Relaxed structures from a DFT study of O on N's site next to interstitial N in GaN (P63mc)

They can include metastable forms and reference structures, such as a clean host or a free molecule. Learned potentials proposed many of the starting structures, and made any amorphous part.

A periodic cell (Ga78N78O), relaxed in HSE06:
157
Lattice="11.1469 -2.7582 5.178 -1.5924 -8.2745 10.356 6.3697 -5.5163 -10.356" pbc="T T T"
N 7.989 -6.463 -8.391
Ga 6.372 -7.335 -7.762
N 9.561 -7.364 -5.807
N 12.74 -7.356 -5.816
N 6.368 -7.342 -5.809
N 4.731 -4.61 -5.726
Ga 6.377 -9.184 -5.195
Ga 11.148 -6.439 -5.175
Ga 7.971 -6.454 -5.148
Ga 4.77 -6.447 -5.144
N 6.384 -9.186 -3.245
N 9.554 -9.196 -3.22
N 12.735 -9.192 -3.222
N 15.921 -9.171 -3.221
N 4.775 -6.447 -3.199
N 7.958 -6.444 -3.202
N 11.129 -6.437 -3.224
N 3.174 -3.677 -3.195
N 6.368 -3.679 -3.229
Ga 4.778 -10.073 -2.657
Ga 7.962 -10.117 -2.591
Ga 11.146 -10.115 -2.585
Ga 14.33 -10.109 -2.59
Ga 6.369 -7.36 -2.571
Ga 9.548 -7.361 -2.577
Ga 12.712 -7.353 -2.584
Ga 4.779 -4.597 -2.59
Ga 7.956 -4.596 -2.592
Ga 15.811 -7.381 -2.485
N 6.456 -12.92 -0.804
N 4.769 -10.079 -0.704
N 7.952 -10.124 -0.633
N 11.143 -10.112 -0.631
N 14.327 -10.108 -0.637
N 3.178 -7.353 -0.63
N 6.366 -7.369 -0.621
N 9.547 -7.363 -0.626
N 12.727 -7.352 -0.629
N 4.779 -4.602 -0.634
N 7.956 -4.604 -0.638
N 11.142 -4.607 -0.645
N 3.185 -1.843 -0.624
Ga 4.809 -11.969 -0.446
Ga 7.948 -11.968 -0.001
Ga 11.147 -11.949 0.004
Ga 14.323 -11.946 -0.015
Ga 6.359 -9.213 0.008
Ga 9.545 -9.202 0.007
Ga 12.734 -9.191 0.004
Ga 4.776 -6.438 0.001
Ga 7.956 -6.441 0.004
Ga 11.136 -6.441 0.007
Ga 14.306 -6.429 0.04
Ga 3.188 -3.68 0
Ga 6.368 -3.68 -0.001
Ga 9.55 -3.689 -0.017
Ga 1.597 -0.898 -0.001
O 5.319 -12.262 1.27
N 14.321 -11.939 1.933
N 3.168 -9.164 1.948
N 9.552 -3.695 1.932
N 9.56 -14.714 1.957
N 8.002 -11.962 1.967
N 11.162 -11.948 1.956
N 6.354 -9.206 1.965
N 9.544 -9.198 1.96
N 12.733 -9.189 1.958
N 1.581 -6.421 1.953
N 4.78 -6.439 1.955
N 7.959 -6.44 1.957
N 11.14 -6.437 1.96
N 3.196 -3.691 1.951
N 6.374 -3.681 1.954
N 4.649 -11.879 2.478
Ga 9.585 -12.875 2.597
Ga 12.746 -12.871 2.584
Ga 7.955 -10.126 2.6
Ga 11.142 -10.112 2.592
Ga 14.322 -10.109 2.597
Ga 6.372 -7.357 2.593
Ga 9.55 -7.358 2.593
Ga 12.73 -7.354 2.602
Ga 3.173 -7.333 2.583
Ga 1.589 -4.581 2.578
Ga 4.784 -4.603 2.591
Ga 7.962 -4.602 2.591
Ga 11.147 -4.595 2.585
Ga 3.202 -1.863 2.594
Ga 6.369 -1.843 2.587
Ga 6.483 -12.936 2.671
Ga 4.745 -10.003 2.695
N 14.298 -15.636 4.472
N 12.744 -12.872 4.54
N 1.599 -10.118 4.539
N 11.145 -10.112 4.546
N 6.377 -7.35 4.547
N 9.557 -7.35 4.546
N 3.188 -7.349 4.533
N 1.596 -4.583 4.527
N 4.783 -4.599 4.544
N 7.97 -4.589 4.546
N 11.15 -4.581 4.542
N 6.41 -12.893 4.61
N 9.568 -12.873 4.552
N 4.768 -10.066 4.632
N 7.959 -10.113 4.555
N 12.734 -7.35 4.552
Ga 1.604 -6.42 5.146
Ga 12.738 -14.709 5.173
Ga 4.78 -11.953 5.153
Ga 11.154 -11.951 5.182
Ga 14.331 -11.952 5.175
Ga 7.984 -11.949 5.208
Ga 3.165 -9.175 5.214
Ga 6.38 -9.181 5.212
Ga 9.554 -9.189 5.18
Ga 12.734 -9.189 5.18
Ga 4.78 -6.436 5.179
Ga 7.966 -6.427 5.179
Ga 11.145 -6.421 5.18
Ga 3.191 -3.682 5.182
Ga 6.372 -3.676 5.179
Ga 9.562 -3.657 5.179
N 12.701 -14.71 7.127
N 11.146 -11.95 7.135
N 9.553 -9.187 7.134
N 1.624 -6.42 7.085
N 4.781 -6.435 7.131
N 7.963 -6.429 7.132
N 11.141 -6.417 7.132
N 7.966 -11.946 7.152
N 3.17 -9.186 7.157
N 6.375 -9.188 7.156
Ga 0.056 -7.386 7.647
Ga 9.554 -12.875 7.765
Ga 12.741 -12.872 7.766
Ga 1.586 -10.114 7.785
Ga 4.772 -10.117 7.761
Ga 7.965 -10.108 7.777
Ga 11.144 -10.11 7.763
Ga 3.19 -7.347 7.777
Ga 6.371 -7.348 7.769
Ga 9.556 -7.347 7.764
N 4.773 -10.118 9.716
N 7.961 -10.114 9.728
N 11.149 -10.113 9.718
N 3.192 -7.352 9.727
N 6.367 -7.35 9.716
N 9.555 -7.349 9.719
Ga 11.144 -11.968 10.325
Ga 6.358 -9.19 10.337
Ga 9.554 -9.19 10.342
Ga 3.185 -9.194 10.357
N 11.147 -11.986 12.264
N 6.355 -9.187 12.287
N 9.557 -9.194 12.306
Ga 7.928 -10.132 12.874

A periodic cell (Ga78N78O), relaxed in DD-r2SCAN (18.4% exact exchange):
157
Lattice="11.0986 -2.7462 5.1569 -1.5855 -8.2385 10.3138 6.342 -5.4924 -10.3138" pbc="T T T"
N 7.956 -6.435 -8.358
Ga 6.346 -7.303 -7.732
N 6.341 -7.31 -5.787
N 9.521 -7.332 -5.785
N 12.686 -7.324 -5.794
N 4.711 -4.591 -5.704
Ga 6.351 -9.144 -5.175
Ga 11.101 -6.412 -5.156
Ga 4.75 -6.42 -5.124
Ga 7.937 -6.426 -5.129
N 9.514 -9.157 -3.209
N 12.681 -9.153 -3.211
N 6.358 -9.147 -3.234
N 15.853 -9.132 -3.21
N 4.755 -6.42 -3.188
N 7.924 -6.417 -3.191
N 11.082 -6.41 -3.213
N 3.161 -3.661 -3.184
N 6.341 -3.664 -3.218
Ga 7.929 -10.074 -2.582
Ga 11.098 -10.071 -2.576
Ga 14.269 -10.066 -2.581
Ga 4.758 -10.03 -2.648
Ga 6.343 -7.328 -2.562
Ga 9.508 -7.33 -2.568
Ga 12.657 -7.322 -2.575
Ga 4.759 -4.578 -2.58
Ga 7.923 -4.577 -2.583
Ga 15.743 -7.35 -2.477
N 6.43 -12.865 -0.805
N 4.749 -10.036 -0.703
N 7.918 -10.081 -0.632
N 11.095 -10.068 -0.631
N 14.266 -10.065 -0.636
N 3.165 -7.322 -0.63
N 6.34 -7.338 -0.62
N 9.507 -7.332 -0.625
N 12.673 -7.321 -0.629
N 4.759 -4.583 -0.633
N 7.923 -4.585 -0.637
N 11.094 -4.588 -0.644
N 3.172 -1.836 -0.623
Ga 4.79 -11.919 -0.447
Ga 7.914 -11.917 -0.002
Ga 11.099 -11.898 0.003
Ga 14.262 -11.894 -0.017
Ga 6.332 -9.174 0.007
Ga 9.504 -9.163 0.005
Ga 12.68 -9.151 0.003
Ga 4.756 -6.411 -0.001
Ga 7.922 -6.414 0.002
Ga 11.088 -6.413 0.006
Ga 14.245 -6.401 0.039
Ga 3.175 -3.664 -0.002
Ga 6.342 -3.665 -0.003
Ga 9.51 -3.674 -0.019
Ga 1.592 -0.894 -0.002
O 5.298 -12.209 1.259
N 9.52 -14.65 1.947
N 11.114 -11.897 1.947
N 14.259 -11.888 1.923
N 12.679 -9.15 1.948
N 3.155 -9.125 1.938
N 1.575 -6.394 1.943
N 4.761 -6.412 1.945
N 7.926 -6.413 1.947
N 3.183 -3.675 1.942
N 6.347 -3.665 1.944
N 9.511 -3.68 1.922
N 7.968 -11.911 1.957
N 6.328 -9.167 1.955
N 9.504 -9.159 1.95
N 11.092 -6.41 1.95
N 4.629 -11.827 2.472
Ga 9.544 -12.82 2.585
Ga 12.691 -12.816 2.573
Ga 7.921 -10.083 2.588
Ga 11.095 -10.068 2.58
Ga 14.26 -10.066 2.586
Ga 3.161 -7.302 2.571
Ga 6.346 -7.325 2.581
Ga 9.51 -7.327 2.581
Ga 12.676 -7.323 2.59
Ga 1.584 -4.562 2.566
Ga 4.765 -4.584 2.579
Ga 7.929 -4.583 2.579
Ga 11.1 -4.576 2.573
Ga 3.189 -1.854 2.583
Ga 6.343 -1.835 2.576
Ga 6.452 -12.878 2.657
Ga 4.726 -9.959 2.682
N 14.238 -15.569 4.452
N 9.527 -12.818 4.532
N 12.69 -12.817 4.519
N 1.593 -10.075 4.519
N 7.926 -10.07 4.535
N 11.097 -10.069 4.525
N 3.175 -7.318 4.513
N 6.351 -7.319 4.527
N 9.516 -7.319 4.526
N 12.68 -7.319 4.532
N 1.59 -4.563 4.506
N 4.763 -4.579 4.524
N 7.937 -4.569 4.525
N 11.103 -4.561 4.522
N 6.383 -12.837 4.59
N 4.748 -10.022 4.612
Ga 4.76 -11.902 5.131
Ga 1.599 -6.393 5.123
Ga 12.685 -14.646 5.151
Ga 7.95 -11.897 5.185
Ga 11.107 -11.9 5.159
Ga 14.271 -11.901 5.152
Ga 9.513 -9.15 5.158
Ga 3.151 -9.135 5.191
Ga 6.353 -9.141 5.189
Ga 12.679 -9.15 5.158
Ga 4.761 -6.409 5.156
Ga 7.933 -6.4 5.156
Ga 11.098 -6.394 5.157
Ga 3.179 -3.666 5.159
Ga 6.346 -3.661 5.157
Ga 9.522 -3.642 5.156
N 12.647 -14.647 7.096
N 7.932 -11.895 7.121
N 11.099 -11.899 7.104
N 3.157 -9.147 7.126
N 6.348 -9.149 7.125
N 9.513 -9.148 7.103
N 1.618 -6.392 7.054
N 4.761 -6.408 7.1
N 7.93 -6.402 7.101
N 11.094 -6.39 7.101
Ga 0.057 -7.355 7.612
Ga 9.513 -12.82 7.732
Ga 12.687 -12.817 7.733
Ga 4.752 -10.073 7.728
Ga 7.931 -10.065 7.744
Ga 11.097 -10.066 7.73
Ga 3.177 -7.316 7.744
Ga 6.344 -7.316 7.736
Ga 9.516 -7.316 7.731
Ga 1.579 -10.071 7.752
N 4.753 -10.075 9.675
N 7.927 -10.071 9.687
N 11.101 -10.069 9.677
N 3.179 -7.32 9.686
N 6.34 -7.319 9.675
N 9.515 -7.317 9.677
Ga 11.097 -11.917 10.281
Ga 3.172 -9.154 10.313
Ga 6.331 -9.151 10.294
Ga 9.513 -9.151 10.299
N 11.1 -11.935 12.212
N 6.328 -9.147 12.235
N 9.517 -9.154 12.254
Ga 7.895 -10.089 12.82

A periodic cell (Ga78N78O), relaxed in r2SCAN:
157
Lattice="11.1433 -2.7573 5.1844 -1.5919 -8.2718 10.3687 6.3676 -5.5145 -10.3687" pbc="T T T"
N 7.988 -6.461 -8.403
Ga 6.372 -7.332 -7.772
N 9.559 -7.362 -5.816
N 12.737 -7.354 -5.825
N 6.367 -7.34 -5.819
N 4.731 -4.609 -5.736
Ga 6.376 -9.181 -5.202
Ga 7.97 -6.453 -5.153
Ga 4.769 -6.446 -5.151
Ga 11.146 -6.438 -5.182
N 6.384 -9.183 -3.252
N 9.552 -9.194 -3.227
N 12.732 -9.19 -3.229
N 15.918 -9.169 -3.228
N 4.775 -6.446 -3.206
N 7.956 -6.443 -3.208
N 11.127 -6.436 -3.23
N 3.174 -3.676 -3.202
N 6.367 -3.678 -3.234
Ga 4.777 -10.069 -2.663
Ga 7.961 -10.115 -2.595
Ga 11.143 -10.112 -2.589
Ga 14.326 -10.107 -2.594
Ga 6.368 -7.358 -2.574
Ga 9.546 -7.359 -2.58
Ga 12.709 -7.352 -2.588
Ga 4.778 -4.596 -2.592
Ga 7.955 -4.595 -2.595
Ga 15.807 -7.38 -2.49
N 6.455 -12.916 -0.811
N 4.767 -10.073 -0.71
N 7.95 -10.122 -0.637
N 11.14 -10.109 -0.635
N 14.324 -10.105 -0.641
N 3.177 -7.351 -0.634
N 6.365 -7.367 -0.624
N 9.545 -7.362 -0.629
N 12.724 -7.35 -0.633
N 4.778 -4.601 -0.637
N 7.955 -4.603 -0.641
N 11.139 -4.607 -0.648
N 3.184 -1.842 -0.627
Ga 4.805 -11.964 -0.454
Ga 7.945 -11.965 -0.001
Ga 11.144 -11.946 0.004
Ga 14.319 -11.942 -0.016
Ga 6.357 -9.211 0.008
Ga 9.542 -9.201 0.006
Ga 12.731 -9.188 0.003
Ga 4.775 -6.437 0.001
Ga 7.954 -6.44 0.003
Ga 11.133 -6.439 0.007
Ga 14.303 -6.427 0.04
Ga 3.188 -3.679 0
Ga 6.367 -3.68 -0.001
Ga 9.548 -3.689 -0.018
Ga 1.597 -0.896 -0.001
O 5.325 -12.26 1.256
N 14.316 -11.936 1.931
N 3.168 -9.163 1.947
N 9.549 -3.695 1.931
N 9.558 -14.71 1.957
N 8 -11.959 1.967
N 11.159 -11.945 1.956
N 6.353 -9.204 1.964
N 9.542 -9.196 1.96
N 12.73 -9.187 1.957
N 1.582 -6.419 1.953
N 4.78 -6.438 1.954
N 7.958 -6.439 1.957
N 11.137 -6.436 1.96
N 3.196 -3.69 1.951
N 6.373 -3.68 1.954
N 4.654 -11.878 2.492
Ga 9.582 -12.871 2.6
Ga 12.742 -12.867 2.587
Ga 7.953 -10.124 2.603
Ga 11.139 -10.109 2.595
Ga 14.318 -10.106 2.6
Ga 6.371 -7.355 2.595
Ga 9.548 -7.357 2.596
Ga 12.727 -7.352 2.605
Ga 3.174 -7.332 2.585
Ga 1.59 -4.58 2.58
Ga 4.784 -4.602 2.593
Ga 7.96 -4.601 2.594
Ga 11.145 -4.594 2.587
Ga 3.201 -1.862 2.598
Ga 6.368 -1.843 2.59
Ga 6.477 -12.93 2.676
Ga 4.746 -10 2.697
N 14.292 -15.632 4.473
N 12.741 -12.868 4.542
N 1.6 -10.116 4.542
N 11.142 -10.109 4.548
N 3.188 -7.348 4.535
N 6.376 -7.349 4.55
N 9.555 -7.348 4.549
N 1.597 -4.582 4.529
N 4.783 -4.598 4.547
N 7.969 -4.588 4.548
N 11.147 -4.579 4.545
N 6.41 -12.889 4.618
N 9.566 -12.869 4.555
N 4.768 -10.063 4.635
N 7.958 -10.111 4.558
N 12.731 -7.348 4.555
Ga 12.735 -14.705 5.179
Ga 4.78 -11.95 5.162
Ga 7.983 -11.945 5.215
Ga 11.152 -11.948 5.188
Ga 14.328 -11.949 5.18
Ga 3.165 -9.172 5.22
Ga 6.379 -9.179 5.218
Ga 9.552 -9.187 5.186
Ga 12.73 -9.187 5.186
Ga 1.605 -6.419 5.151
Ga 4.78 -6.435 5.185
Ga 7.965 -6.426 5.185
Ga 11.143 -6.42 5.185
Ga 3.192 -3.681 5.188
Ga 6.372 -3.676 5.185
Ga 9.56 -3.657 5.184
N 12.699 -14.706 7.133
N 11.144 -11.947 7.141
N 9.551 -9.185 7.14
N 1.625 -6.418 7.09
N 4.78 -6.434 7.137
N 7.962 -6.428 7.138
N 11.139 -6.416 7.138
N 7.965 -11.943 7.16
N 3.17 -9.184 7.163
N 6.374 -9.186 7.162
Ga 0.057 -7.385 7.653
Ga 9.552 -12.872 7.774
Ga 12.738 -12.868 7.775
Ga 1.586 -10.112 7.795
Ga 4.771 -10.114 7.771
Ga 7.964 -10.106 7.787
Ga 11.141 -10.107 7.772
Ga 3.189 -7.345 7.786
Ga 6.37 -7.346 7.778
Ga 9.554 -7.345 7.772
N 4.772 -10.115 9.726
N 7.959 -10.111 9.737
N 11.146 -10.11 9.727
N 3.191 -7.35 9.737
N 6.366 -7.348 9.725
N 9.553 -7.346 9.727
Ga 11.142 -11.965 10.337
Ga 6.357 -9.188 10.349
Ga 3.184 -9.191 10.37
Ga 9.551 -9.188 10.353
N 11.144 -11.984 12.276
N 6.353 -9.184 12.298
N 9.555 -9.191 12.316
Ga 7.926 -10.13 12.887
